Relaxed point defects in HfTi3O8 (P-1)

Each is one defect in a periodic cell, named by the atoms that it adds and removes. Nearby atoms may have rearranged, and its site needn't be the most stable one. Unless it was free, the lattice is the bulk crystal's, which may come from another functional.

O in place of one Ti atom (Hf8O65Ti23, charge -3, atomic moments summing to 0.9 μB), loosely relaxed in r2SCAN:
96
Lattice="-0.6286 5.3598 9.3934 -0.2476 5.7574 -9.1733 -10.353 4.7777 0.0807" pbc="T T T"
Hf -4.127 7.204 -6.817
Ti -6.75 9.008 -6.813
O -2.476 7.701 -5.751
O -10.12 8.438 -5.812
O -2.43 4.893 -5.665
O -7.438 7.297 -5.727
O -5.125 8.789 -5.744
O -7.728 10.036 -5.617
O -4.97 5.961 -5.495
O -10.332 11.144 -5.452
Ti -6.618 6.098 -4.529
Ti -1.608 6.53 -4.498
Ti -9.34 9.679 -4.423
Ti -4.389 9.958 -4.446
O -0.679 4.937 -3.6
O -6.002 10.129 -3.466
O -8.48 11.012 -3.453
O -3.275 6.02 -3.42
O -1.063 7.692 -3.318
O -8.554 8.352 -3.289
O -5.881 7.281 -3.237
O -3.597 8.801 -3.226
Hf -1.47 3.729 -2.211
Ti -9.199 6.683 -2.213
Ti -4.25 7.079 -2.185
Hf -6.892 8.869 -2.206
Hf -1.779 9.143 -2.143
O -2.211 1.954 -1.253
O -9.734 11.308 -1.285
O -4.714 3.066 -1.219
O -7.603 7.105 -1.175
O -0.516 5.898 -1.109
O -2.7 7.494 -1.085
O -10.063 8.236 -1.091
O -5.165 8.623 -1.076
O -10 5.492 -0.989
O -5.043 5.861 -0.962
O -7.433 4.408 -0.948
O -2.563 4.744 -0.858
O -5.433 11.398 -0.876
O -7.847 12.717 -0.911
O -2.894 10.312 -0.825
O -10.583 13.888 -0.822
O -7.738 9.866 -0.739
Ti -1.313 0.837 -0.005
Ti -4.148 4.247 0.04
Ti -6.722 6.034 0.094
Ti -9.437 9.581 0.118
Ti -4.452 9.862 0.144
Ti -7.124 11.583 0.198
Ti -1.969 6.402 0.281
Ti -9.883 15.075 0.294
O -5.774 4.485 1.137
O -8.295 5.625 1.089
O -0.69 2.126 1.224
O -0.828 4.91 1.196
O -3.452 5.934 1.194
O -8.807 11.152 1.156
O -3.772 11.504 1.196
O -3.202 3.214 1.327
O -6.08 7.295 1.344
O -6.115 10.05 1.328
O -1.222 10.495 1.316
O -1.133 7.647 1.357
O -8.599 8.452 1.406
O -3.589 8.778 1.428
O -6.478 12.82 1.504
O -8.979 13.963 1.544
Ti -1.615 3.668 2.372
Hf -9.321 6.691 2.422
Ti -7.003 8.872 2.45
Hf -4.409 7.119 2.533
Ti -2.017 9.282 2.544
Hf -9.748 12.26 2.552
O -7.635 7.109 3.518
O -10.325 8.242 3.472
O -2.685 7.512 3.579
O -5.381 8.629 3.565
O -2.542 4.704 3.651
O -5.13 5.73 3.728
O -7.972 9.911 3.697
O -10.574 10.982 3.838
Ti -6.812 5.889 4.725
Ti -1.83 6.332 4.773
Ti -9.609 9.405 4.796
Ti -4.659 9.798 4.899
O -0.876 4.796 5.747
O -3.45 5.862 5.821
O -8.736 8.289 5.861
O -6.283 9.916 5.855
O -8.863 11.018 5.915
O -6.048 7.077 6.022
O -3.755 8.616 6.041
O -1.128 7.5 6.08
Ti -4.434 6.871 7.074
Hf -7.213 8.532 7.097

O in place of one Ti atom (Hf8O65Ti23, charge -5, atomic moments summing to 0.9 μB), loosely relaxed in r2SCAN:
96
Lattice="-0.6286 5.3598 9.3934 -0.2476 5.7574 -9.1733 -10.353 4.7777 0.0807" pbc="T T T"
Hf -4.197 7.242 -6.838
Ti -6.837 9.026 -6.747
O -10.092 8.385 -5.773
O -5.171 8.821 -5.754
O -2.531 7.657 -5.733
O -2.389 4.848 -5.63
O -7.449 7.451 -5.627
O -7.803 10.127 -5.566
O -4.944 5.963 -5.486
O -10.346 11.119 -5.477
Ti -1.627 6.497 -4.563
Ti -6.716 5.968 -4.503
Ti -9.394 9.57 -4.481
Ti -4.46 9.984 -4.419
O -0.672 4.942 -3.584
O -3.168 6.031 -3.479
O -6.132 10.156 -3.458
O -8.661 11.166 -3.384
O -5.9 7.365 -3.267
O -8.587 8.423 -3.256
O -3.65 8.767 -3.266
O -0.963 7.631 -3.234
O -5.316 4.981 -3.073
Hf -1.503 3.674 -2.269
Ti -4.342 6.909 -2.268
Ti -9.246 6.648 -2.191
Hf -6.888 8.825 -2.169
Ti -9.578 12.328 -2.174
Hf -1.953 9.148 -2.134
O -2.247 1.911 -1.257
O -4.789 3.071 -1.18
O -7.651 7.125 -1.104
O -2.745 7.412 -1.148
O -10.135 8.214 -1.076
O -5.187 8.61 -1.056
O -8.01 12.687 -1.054
O -10.025 5.426 -0.97
O -7.477 4.352 -0.92
O -2.543 4.724 -0.93
O -5.073 5.88 -0.866
O -10.528 10.935 -0.906
O -5.507 11.392 -0.879
O -10.616 13.742 -0.889
O -7.889 9.946 -0.847
O -2.967 10.289 -0.806
Ti -1.334 0.761 0.036
Ti -4.106 4.284 0.086
Ti -1.75 6.398 0.115
Ti -9.512 9.536 0.127
Ti -6.78 6.012 0.161
Ti -4.544 9.83 0.194
Ti -7.172 11.57 0.18
Ti -9.938 15.006 0.318
O -8.835 11.203 1.013
O -0.795 4.855 1.141
O -8.367 5.564 1.119
O -3.343 5.899 1.127
O -0.705 2.062 1.21
O -5.781 4.472 1.185
O -3.825 11.483 1.228
O -3.232 3.18 1.307
O -6.103 7.238 1.35
O -6.197 10.053 1.273
O -1.261 10.396 1.27
O -1.072 7.596 1.387
O -3.593 8.74 1.379
O -8.563 8.481 1.46
O -6.567 12.792 1.487
O -9.022 13.932 1.576
Ti -1.56 3.669 2.441
Hf -4.372 7.013 2.425
Hf -9.341 6.769 2.459
Ti -2.039 9.054 2.572
Hf -9.614 12.065 2.636
Ti -7.08 9.012 2.667
O -8.131 10.411 3.251
O -10.442 8.153 3.43
O -5.259 8.639 3.409
O -2.725 7.517 3.525
O -7.65 7.2 3.578
O -2.659 4.688 3.658
O -5.224 5.763 3.73
O -10.713 10.975 3.789
Ti -6.822 5.941 4.743
Ti -1.733 6.138 4.82
Ti -4.692 9.797 4.808
O -6.993 9.392 4.915
O -3.609 5.856 5.823
O -1.115 4.815 5.879
O -6.103 7.115 6.029
O -3.82 8.601 6.018
O -1.124 7.494 6.085
O -8.78 11.1 6.051
O -8.831 8.05 6.159
Hf -7.152 8.715 6.995
Ti -4.457 6.878 7.101

Hf in place of one O atom (Hf9O63Ti24, charge +2), loosely relaxed in r2SCAN:
96
Lattice="-0.6286 5.3598 9.3934 -0.2476 5.7574 -9.1733 -10.353 4.7777 0.0807" pbc="T T T"
Ti -6.819 9.03 -6.854
Hf -4.23 7.239 -6.83
O -2.519 7.68 -5.765
O -5.158 8.812 -5.789
O -7.371 7.341 -5.658
O -10.09 8.38 -5.733
O -2.341 4.854 -5.598
O -7.763 10.063 -5.595
O -4.961 5.932 -5.5
O -10.34 11.131 -5.417
Ti -1.711 6.464 -4.627
Ti -6.566 6.094 -4.465
Ti -9.31 9.594 -4.489
Ti -4.436 9.935 -4.483
O -6.023 10.115 -3.475
O -0.541 5.143 -3.423
O -3.248 5.984 -3.435
O -8.453 11.04 -3.417
O -1.111 7.759 -3.349
O -8.538 8.352 -3.276
O -5.864 7.272 -3.191
O -3.606 8.764 -3.226
Ti -9.867 11.975 -2.569
Hf -1.473 3.721 -2.303
Ti -9.171 6.718 -2.251
Ti -4.2 7.06 -2.181
Hf -6.864 8.875 -2.156
Hf -1.972 9.263 -2.145
O -2.264 1.991 -1.245
O -4.789 3.028 -1.194
O -7.632 7.121 -1.152
O -2.635 7.499 -1.091
O -10.13 8.261 -1.078
O -10.094 5.528 -1.018
O -5.021 5.838 -0.974
O -5.154 8.614 -1.036
O -8.1 12.593 -1.039
O -7.501 4.386 -0.95
O -2.517 4.754 -0.919
O -10.483 11.059 -0.875
O -5.481 11.366 -0.886
O -7.89 9.925 -0.777
O -2.919 10.354 -0.762
Ti -1.44 0.924 0.035
Hf -9.809 12.77 0.04
Ti -4.153 4.245 0.055
Ti -9.111 4.418 0.127
Ti -6.634 6.088 0.108
Ti -1.902 6.239 0.157
Ti -9.483 9.446 0.179
Ti -4.474 9.843 0.194
Ti -7.042 11.47 0.215
O -5.765 4.504 1.104
O -0.807 4.864 1.17
O -8.183 5.693 1.201
O -3.399 5.901 1.158
O -8.811 11.247 1.193
O -3.829 11.508 1.235
O -0.666 2.117 1.26
O -3.19 3.207 1.306
O -6.031 7.339 1.348
O -0.989 7.615 1.324
O -6.17 10.075 1.295
O -1.242 10.491 1.339
O -6.549 12.837 1.434
O -8.566 8.456 1.464
O -3.543 8.778 1.452
O -9.052 13.963 1.535
Ti -1.633 3.664 2.39
Hf -9.319 6.726 2.501
Hf -4.338 7.082 2.485
Ti -6.989 8.845 2.545
Ti -1.995 9.229 2.514
Hf -9.671 12.148 2.834
O -10.346 8.223 3.527
O -5.34 8.616 3.55
O -7.605 7.159 3.564
O -2.632 7.492 3.551
O -2.56 4.678 3.671
O -5.109 5.731 3.728
O -8.023 9.926 3.726
O -10.622 10.848 3.892
Ti -6.728 5.901 4.707
Ti -1.888 6.305 4.813
Ti -9.617 9.364 4.855
Ti -4.665 9.768 4.883
O -0.858 4.802 5.808
O -3.452 5.811 5.861
O -6.294 9.894 5.853
O -8.856 10.973 5.931
O -6.07 7.078 6.037
O -1.122 7.53 6.043
O -8.824 8.081 5.967
O -3.78 8.567 6.022
Ti -4.456 6.877 7.061
Hf -7.181 8.59 7.128

Hf in place of one O atom (Hf9O63Ti24, charge +4), loosely relaxed in r2SCAN:
96
Lattice="-0.6286 5.3598 9.3934 -0.2476 5.7574 -9.1733 -10.353 4.7777 0.0807" pbc="T T T"
O -0.445 5.352 -7.95
Hf -4.111 7.235 -6.852
Ti -6.771 9.027 -6.81
O -10.114 8.469 -5.79
O -7.454 7.304 -5.743
O -2.444 7.655 -5.721
O -5.151 8.763 -5.741
O -2.399 4.906 -5.65
O -4.924 5.944 -5.54
O -7.773 10.018 -5.523
Ti -6.49 6.222 -4.557
Ti -1.826 6.361 -4.518
Ti -4.355 9.887 -4.471
Ti -9.37 9.53 -4.429
O -0.685 4.962 -3.618
O -6.048 10.109 -3.463
O -3.268 5.927 -3.366
O -3.534 8.724 -3.264
O -8.727 11.272 -3.341
O -5.84 7.323 -3.216
O -0.837 7.618 -3.203
O -8.529 8.441 -3.187
Hf -1.561 3.713 -2.293
Hf -1.879 9.217 -2.168
Ti -9.25 6.807 -2.095
Ti -4.221 7.051 -2.142
Hf -6.848 8.869 -2.085
Ti -9.633 12.112 -1.679
O -2.261 1.922 -1.323
O -4.685 2.987 -1.169
O -7.608 7.125 -1.112
O -2.64 7.48 -1.127
O -10.164 8.224 -1.084
O -7.429 4.382 -0.99
O -9.985 5.454 -0.968
O -5.026 5.775 -0.996
O -5.117 8.556 -1.022
O -8.025 12.668 -0.97
O -2.483 4.754 -0.859
O -5.518 11.301 -0.886
O -10.523 13.692 -0.935
O -7.978 9.967 -0.831
O -2.865 10.282 -0.785
O -10.54 10.889 -0.782
Ti -1.397 0.84 -0.105
Ti -4.066 4.26 0.078
Ti -6.619 6.024 0.082
Ti -1.857 6.398 0.214
Ti -9.489 9.44 0.228
Ti -4.475 9.845 0.197
Ti -9.807 15.062 0.23
Ti -7.113 11.504 0.3
O -8.154 5.45 1.046
O -0.822 2.199 1.094
O -5.722 4.456 1.137
O -3.39 5.934 1.146
O -8.746 11.059 1.23
O -3.795 11.479 1.175
O -0.787 4.942 1.259
O -6.21 9.988 1.271
O -3.19 3.225 1.37
O -6.085 7.263 1.372
O -1.148 7.76 1.365
O -8.624 8.233 1.378
O -3.592 8.81 1.472
O -6.5 12.792 1.478
O -8.976 13.938 1.505
Hf -9.504 6.405 2.027
Ti -1.603 3.695 2.379
Ti -7.061 8.784 2.445
Hf -4.336 7.106 2.463
Ti -1.956 9.314 2.478
Hf -9.739 12.258 2.487
O -10.308 8.104 3.417
O -7.819 6.903 3.512
O -5.474 8.548 3.541
O -2.697 7.535 3.605
O -2.559 4.689 3.677
O -5.113 5.708 3.703
O -8.007 9.842 3.724
O -10.612 11.012 3.821
Ti -6.628 5.753 4.697
Ti -1.934 6.362 4.806
Hf -9.377 7.036 4.79
Ti -4.713 9.698 4.823
Ti -9.56 9.907 4.887
O -0.833 4.779 5.725
O -3.469 5.777 5.841
O -6.289 9.957 5.809
O -8.814 11.17 5.937
O -6.107 7.048 6.024
O -8.731 8.379 6.029
O -3.833 8.545 5.99
O -1.12 7.497 6.069
Ti -4.495 6.79 7.081
Hf -7 8.641 7.134

Hf in place of one O atom (Hf9O63Ti24, charge +6), loosely relaxed in r2SCAN:
96
Lattice="-0.6286 5.3598 9.3934 -0.2476 5.7574 -9.1733 -10.353 4.7777 0.0807" pbc="T T T"
O -0.562 5.255 -7.902
Ti -6.796 9.034 -6.91
Hf -4.257 7.206 -6.841
O -5.211 8.809 -5.857
O -2.557 7.723 -5.797
O -7.451 7.274 -5.673
O -10.113 8.386 -5.733
O -2.34 4.911 -5.582
O -7.779 10.051 -5.621
O -4.993 5.925 -5.473
O -10.257 11.324 -5.112
Ti -1.843 6.55 -4.631
Ti -4.474 9.963 -4.605
Ti -6.612 6.082 -4.482
Ti -9.241 9.478 -4.501
O -6.002 10.136 -3.51
O -0.504 5.16 -3.406
O -3.275 5.976 -3.43
O -3.779 8.685 -3.396
O -1.232 7.832 -3.336
O -8.516 8.258 -3.28
O -8.373 10.882 -3.325
O -5.931 7.261 -3.185
Ti -9.965 11.755 -2.916
Hf -1.442 3.726 -2.278
Hf -2.309 9.351 -2.343
Ti -9.145 6.656 -2.215
Ti -4.302 7.03 -2.218
Hf -6.874 8.921 -2.187
O -2.274 2.017 -1.228
O -4.811 3.062 -1.231
O -2.703 7.606 -1.179
O -7.605 7.077 -1.113
O -10.11 8.316 -1.053
O -5.146 8.631 -1.06
O -10.463 11.387 -1.117
O -2.501 4.832 -0.954
O -5.079 5.834 -0.983
O -7.853 12.495 -1.044
O -10.035 5.586 -0.87
O -5.391 11.343 -0.879
O -7.838 9.882 -0.706
O -2.806 10.342 -0.682
Hf -9.517 12.813 -0.053
Ti -4.124 4.256 -0.018
Ti -1.439 0.988 0.059
Ti -1.923 6.404 0.075
Ti -6.522 6.277 0.189
Ti -9.418 9.41 0.245
Ti -4.402 9.821 0.208
Ti -6.916 11.4 0.223
Ti -9.134 4.481 0.357
O -5.862 4.519 0.998
O -0.777 4.989 1.12
O -3.377 5.98 1.093
O -0.888 7.727 1.131
O -8.812 11.293 1.131
O -8.177 5.751 1.17
O -3.8 11.51 1.245
O -0.668 2.205 1.282
O -3.208 3.242 1.279
O -5.945 7.429 1.402
O -6.088 10.085 1.358
O -6.572 12.85 1.434
O -8.528 8.45 1.518
O -3.484 8.774 1.483
O -9.107 13.966 1.602
Ti -1.638 3.751 2.293
Hf -4.24 7.088 2.535
Hf -9.353 6.783 2.572
Ti -6.94 8.864 2.629
Ti -2.034 9.271 2.604
Hf -9.749 12.13 2.792
O -10.378 8.279 3.519
O -2.569 4.735 3.637
O -7.576 7.139 3.556
O -2.544 7.521 3.565
O -5.297 8.601 3.589
O -5.127 5.743 3.703
O -8.015 9.859 3.802
O -10.572 10.84 3.97
Ti -6.73 5.882 4.704
Ti -1.837 6.296 4.864
Ti -9.63 9.312 4.899
Ti -4.697 9.755 4.951
O -0.822 4.792 5.873
O -3.362 5.677 5.948
O -8.871 7.823 5.921
O -6.293 9.865 5.898
O -6.066 7.081 6.023
O -3.741 8.518 6.014
O -1.089 7.506 6.1
O -8.806 10.819 6.079
Ti -4.421 6.88 7.045
Hf -7.223 8.481 7.069
O -8.91 8.932 8.338

Hf in place of one O atom (Hf9O63Ti24, charge +3, atomic moments summing to 0.9 μB), loosely relaxed in r2SCAN:
96
Lattice="-0.6286 5.3598 9.3934 -0.2476 5.7574 -9.1733 -10.353 4.7777 0.0807" pbc="T T T"
Hf -4.229 7.226 -6.837
Ti -6.804 9.045 -6.848
O -2.521 7.677 -5.769
O -5.163 8.803 -5.793
O -7.372 7.343 -5.652
O -10.09 8.373 -5.73
O -2.344 4.848 -5.606
O -7.758 10.064 -5.596
O -4.961 5.929 -5.497
O -10.344 11.126 -5.421
Ti -1.717 6.456 -4.643
Ti -6.559 6.1 -4.464
Ti -9.31 9.587 -4.489
Ti -4.452 9.942 -4.494
O -6.029 10.117 -3.478
O -0.532 5.154 -3.419
O -3.248 5.974 -3.438
O -1.113 7.755 -3.365
O -8.461 11.05 -3.422
O -8.533 8.354 -3.27
O -5.866 7.273 -3.19
O -3.625 8.749 -3.245
Ti -9.876 11.974 -2.574
Hf -1.472 3.726 -2.307
Ti -9.172 6.721 -2.258
Ti -4.205 7.047 -2.191
Hf -2.014 9.252 -2.18
Hf -6.861 8.88 -2.149
O -2.262 1.992 -1.247
O -4.787 3.026 -1.193
O -7.624 7.114 -1.149
O -2.639 7.495 -1.104
O -10.13 8.269 -1.078
O -10.08 5.544 -1.005
O -5.031 5.828 -0.976
O -5.147 8.61 -1.039
O -8.101 12.593 -1.036
O -7.524 4.352 -0.936
O -2.514 4.76 -0.917
O -10.474 11.08 -0.861
O -5.48 11.363 -0.886
O -7.89 9.928 -0.769
O -2.907 10.347 -0.765
Ti -1.437 0.927 0.031
Ti -4.143 4.233 0.052
Ti -6.618 6.1 0.101
Hf -9.791 12.794 0.055
Ti -9.096 4.445 0.151
Ti -1.91 6.247 0.156
Ti -9.488 9.452 0.176
Ti -4.463 9.837 0.19
Ti -7.033 11.468 0.217
O -5.759 4.504 1.112
O -0.81 4.873 1.168
O -8.189 5.699 1.207
O -3.397 5.904 1.154
O -8.817 11.269 1.186
O -3.821 11.501 1.23
O -0.668 2.116 1.261
O -3.191 3.203 1.307
O -6.032 7.334 1.339
O -0.969 7.628 1.316
O -6.165 10.076 1.299
O -1.23 10.468 1.322
O -3.537 8.772 1.449
O -6.55 12.836 1.434
O -8.569 8.466 1.467
O -9.04 13.961 1.56
Ti -1.635 3.668 2.39
Hf -9.328 6.74 2.511
Hf -4.34 7.084 2.485
Ti -7.001 8.86 2.548
Ti -1.995 9.22 2.517
Hf -9.668 12.135 2.858
O -2.629 7.489 3.548
O -10.354 8.229 3.533
O -5.345 8.615 3.543
O -7.605 7.167 3.565
O -2.566 4.676 3.673
O -5.111 5.73 3.727
O -8.032 9.936 3.722
O -10.629 10.838 3.9
Ti -6.732 5.911 4.707
Ti -1.894 6.303 4.818
Ti -9.621 9.365 4.864
Ti -4.669 9.759 4.882
O -0.855 4.804 5.821
O -6.297 9.891 5.849
O -3.451 5.799 5.866
O -8.853 10.972 5.938
O -6.069 7.079 6.039
O -1.118 7.531 6.045
O -8.83 8.074 5.975
O -3.778 8.561 6.019
Ti -4.451 6.874 7.061
Hf -7.176 8.585 7.123

Hf in place of one O atom (Hf9O63Ti24, charge +5, atomic moments summing to 0.8 μB), loosely relaxed in r2SCAN:
96
Lattice="-0.6286 5.3598 9.3934 -0.2476 5.7574 -9.1733 -10.353 4.7777 0.0807" pbc="T T T"
O -0.575 5.192 -7.985
Ti -6.801 9.036 -6.899
Hf -4.239 7.208 -6.837
O -2.541 7.702 -5.774
O -5.199 8.813 -5.846
O -7.428 7.298 -5.67
O -10.101 8.391 -5.729
O -2.338 4.89 -5.585
O -7.764 10.055 -5.629
O -4.984 5.933 -5.47
O -10.3 11.223 -5.302
Ti -1.75 6.515 -4.639
Ti -4.481 9.971 -4.585
Ti -6.602 6.092 -4.478
Ti -9.266 9.541 -4.495
O -6.013 10.136 -3.506
O -0.505 5.174 -3.398
O -3.254 5.972 -3.427
O -3.748 8.703 -3.361
O -8.392 10.939 -3.383
O -1.174 7.802 -3.325
O -8.52 8.297 -3.275
O -5.9 7.264 -3.185
Ti -9.914 11.822 -2.722
Hf -1.456 3.748 -2.289
Hf -2.246 9.299 -2.321
Ti -9.16 6.695 -2.228
Ti -4.263 7.013 -2.218
Hf -6.859 8.905 -2.179
O -2.27 2.014 -1.234
O -4.82 3.048 -1.216
O -2.66 7.565 -1.161
O -7.598 7.073 -1.126
O -10.117 8.293 -1.059
O -7.917 12.472 -1.067
O -5.07 5.828 -0.985
O -5.142 8.616 -1.045
O -2.522 4.802 -0.931
O -10.03 5.588 -0.89
O -10.452 11.136 -0.913
O -5.405 11.349 -0.885
O -7.844 9.88 -0.723
O -2.827 10.341 -0.718
Ti -1.431 0.976 0.045
Ti -4.136 4.24 0.007
Hf -9.601 12.788 -0.05
Ti -1.908 6.35 0.12
Ti -6.517 6.277 0.178
Ti -9.463 9.459 0.195
Ti -4.411 9.826 0.198
Ti -6.939 11.417 0.223
Ti -9.119 4.488 0.337
O -5.869 4.519 1
O -3.399 5.958 1.118
O -8.792 11.307 1.149
O -0.802 4.949 1.167
O -8.176 5.766 1.157
O -0.915 7.712 1.184
O -3.796 11.508 1.239
O -0.672 2.18 1.277
O -3.213 3.227 1.296
O -6.097 10.088 1.344
O -5.957 7.434 1.394
O -6.556 12.848 1.429
O -8.542 8.495 1.502
O -3.493 8.78 1.474
O -9.096 13.966 1.584
Ti -1.644 3.722 2.335
Hf -4.252 7.103 2.536
Hf -9.347 6.809 2.55
Ti -6.966 8.885 2.6
Ti -2.018 9.256 2.589
Hf -9.733 12.144 2.798
O -7.574 7.155 3.539
O -10.378 8.27 3.532
O -2.558 7.521 3.565
O -5.31 8.616 3.581
O -2.57 4.721 3.658
O -5.123 5.746 3.702
O -8.018 9.901 3.781
O -10.588 10.855 3.954
Ti -6.738 5.901 4.694
Ti -1.848 6.299 4.857
Ti -9.617 9.336 4.9
Ti -4.696 9.762 4.938
O -0.832 4.801 5.864
O -3.396 5.724 5.918
O -8.818 7.929 5.879
O -6.302 9.874 5.895
O -6.07 7.088 6.024
O -3.752 8.54 6.021
O -8.82 10.874 6.049
O -1.103 7.52 6.091
Ti -4.424 6.883 7.051
Hf -7.224 8.49 7.071
O -8.904 8.936 8.335

Ti in place of one O atom (Hf8O63Ti25, charge +2), loosely relaxed in r2SCAN:
96
Lattice="-0.6286 5.3598 9.3934 -0.2476 5.7574 -9.1733 -10.353 4.7777 0.0807" pbc="T T T"
Hf -4.129 7.235 -6.838
Ti -6.781 9.027 -6.804
O -10.119 8.458 -5.804
O -2.389 4.916 -5.668
O -7.453 7.307 -5.733
O -2.446 7.684 -5.727
O -5.15 8.782 -5.745
O -4.939 5.952 -5.525
O -7.777 10.022 -5.544
Ti -6.565 6.159 -4.553
Ti -1.795 6.379 -4.543
Ti -4.383 9.927 -4.47
Ti -9.361 9.5 -4.447
Ti -9.651 12.589 -4.332
O -0.68 4.946 -3.634
O -6.056 10.104 -3.451
O -3.267 5.95 -3.375
O -8.691 11.201 -3.38
O -0.897 7.646 -3.264
O -3.583 8.74 -3.26
O -5.863 7.282 -3.216
O -8.533 8.388 -3.212
Hf -1.497 3.702 -2.273
Ti -9.2 6.689 -2.178
Ti -4.242 7.041 -2.16
Hf -1.924 9.221 -2.165
Hf -6.857 8.834 -2.107
Ti -9.637 12.277 -1.849
O -2.235 1.931 -1.281
O -4.697 3.032 -1.175
O -7.613 7.1 -1.114
O -2.651 7.479 -1.139
O -10.126 8.223 -1.071
O -7.449 4.381 -0.957
O -10 5.45 -0.975
O -5.046 5.797 -0.977
O -5.136 8.577 -1.027
O -8.002 12.7 -0.983
O -2.485 4.748 -0.88
O -5.494 11.354 -0.879
O -10.577 13.753 -0.92
O -7.911 9.968 -0.836
O -2.907 10.315 -0.815
O -10.513 10.936 -0.848
Ti -1.354 0.832 -0.048
Ti -4.058 4.28 0.086
Ti -6.664 5.994 0.098
Ti -9.498 9.527 0.126
Ti -1.807 6.38 0.159
Ti -4.485 9.875 0.176
Ti -7.135 11.562 0.257
Ti -9.87 15.058 0.281
O -8.238 5.482 1.089
O -3.374 5.937 1.122
O -0.758 2.131 1.2
O -5.731 4.474 1.151
O -0.774 4.892 1.234
O -8.739 11.118 1.202
O -3.792 11.494 1.192
O -6.178 10.047 1.277
O -1.188 10.511 1.324
O -3.168 3.236 1.372
O -6.121 7.257 1.396
O -1.142 7.686 1.369
O -8.57 8.389 1.399
O -3.617 8.787 1.442
O -6.492 12.82 1.476
O -8.988 13.941 1.522
Hf -9.342 6.693 2.138
Ti -1.588 3.674 2.41
Hf -4.349 7.063 2.447
Ti -6.983 8.869 2.461
Ti -2.005 9.24 2.458
Hf -9.747 12.231 2.515
O -5.408 8.572 3.537
O -7.811 6.974 3.63
O -2.699 7.518 3.581
O -10.255 8.166 3.562
O -2.563 4.697 3.675
O -5.135 5.716 3.716
O -7.964 9.873 3.726
O -10.595 10.982 3.84
Ti -6.676 5.789 4.742
Ti -1.89 6.351 4.789
Ti -9.61 9.619 4.821
Ti -4.679 9.725 4.843
O -0.873 4.795 5.751
O -3.471 5.806 5.835
O -6.27 9.938 5.817
O -8.835 11.064 5.926
O -6.09 7.063 6.036
O -8.773 8.263 6.041
O -3.794 8.565 6.008
O -1.111 7.495 6.07
Ti -4.457 6.831 7.089
Hf -7.034 8.648 7.136

Ti in place of one O atom (Hf8O63Ti25, charge +4), loosely relaxed in r2SCAN:
96
Lattice="-0.6286 5.3598 9.3934 -0.2476 5.7574 -9.1733 -10.353 4.7777 0.0807" pbc="T T T"
O -0.445 5.352 -7.931
Hf -4.127 7.237 -6.85
Ti -6.78 9.028 -6.813
O -10.115 8.464 -5.783
O -7.452 7.307 -5.742
O -2.442 7.668 -5.733
O -5.155 8.777 -5.749
O -2.379 4.926 -5.648
O -4.929 5.95 -5.532
O -7.788 10.025 -5.539
Ti -6.523 6.191 -4.562
Ti -1.788 6.41 -4.514
Ti -4.367 9.906 -4.476
Ti -9.364 9.534 -4.425
O -0.676 4.98 -3.618
O -6.072 10.108 -3.465
O -3.25 5.951 -3.382
O -8.759 11.29 -3.379
O -0.8 7.653 -3.263
O -3.546 8.734 -3.27
O -5.845 7.3 -3.216
O -8.531 8.429 -3.201
Hf -1.54 3.72 -2.289
Ti -4.221 7.047 -2.156
Hf -1.89 9.228 -2.172
Ti -9.242 6.764 -2.114
Hf -6.847 8.84 -2.089
Ti -9.661 12.14 -1.739
O -2.254 1.936 -1.304
O -4.704 3.006 -1.178
O -7.612 7.103 -1.122
O -2.623 7.48 -1.147
O -10.151 8.216 -1.083
O -7.437 4.368 -0.99
O -9.992 5.45 -0.974
O -5.022 5.788 -0.989
O -5.11 8.565 -1.027
O -8.043 12.651 -0.997
O -10.532 13.71 -0.953
O -2.479 4.757 -0.861
O -5.507 11.323 -0.884
O -7.95 9.935 -0.817
O -2.855 10.297 -0.78
O -10.518 10.9 -0.796
Ti -1.385 0.858 -0.079
Ti -4.063 4.272 0.073
Ti -6.622 6.018 0.088
Ti -1.845 6.402 0.205
Ti -9.48 9.428 0.221
Ti -4.469 9.856 0.187
Ti -9.82 15.063 0.236
Ti -7.126 11.518 0.278
O -8.169 5.46 1.044
O -0.79 2.201 1.139
O -5.724 4.464 1.136
O -3.386 5.948 1.136
O -8.737 11.056 1.231
O -3.788 11.494 1.179
O -0.779 4.923 1.266
O -6.196 10.012 1.272
O -3.174 3.24 1.377
O -6.106 7.267 1.384
O -1.14 7.752 1.36
O -8.629 8.242 1.419
O -3.595 8.816 1.469
O -6.501 12.801 1.466
O -8.983 13.935 1.503
Hf -9.478 6.406 2.091
Ti -1.595 3.68 2.391
Ti -7.043 8.829 2.434
Hf -4.343 7.107 2.46
Ti -1.966 9.311 2.49
Hf -9.74 12.248 2.49
O -10.274 8.082 3.548
O -5.469 8.56 3.541
O -7.887 6.89 3.57
O -2.7 7.539 3.599
O -2.563 4.689 3.677
O -5.135 5.721 3.708
O -7.989 9.861 3.724
O -10.612 10.982 3.811
Ti -6.65 5.764 4.719
Ti -1.931 6.367 4.808
Ti -9.349 6.998 4.775
Ti -4.696 9.714 4.826
Ti -9.592 9.819 4.854
O -0.854 4.807 5.741
O -3.477 5.791 5.838
O -6.28 9.943 5.811
O -8.832 11.106 5.927
O -6.102 7.047 6.025
O -8.755 8.281 5.984
O -3.818 8.56 5.995
O -1.121 7.507 6.063
Ti -4.484 6.813 7.092
Hf -7.022 8.627 7.119
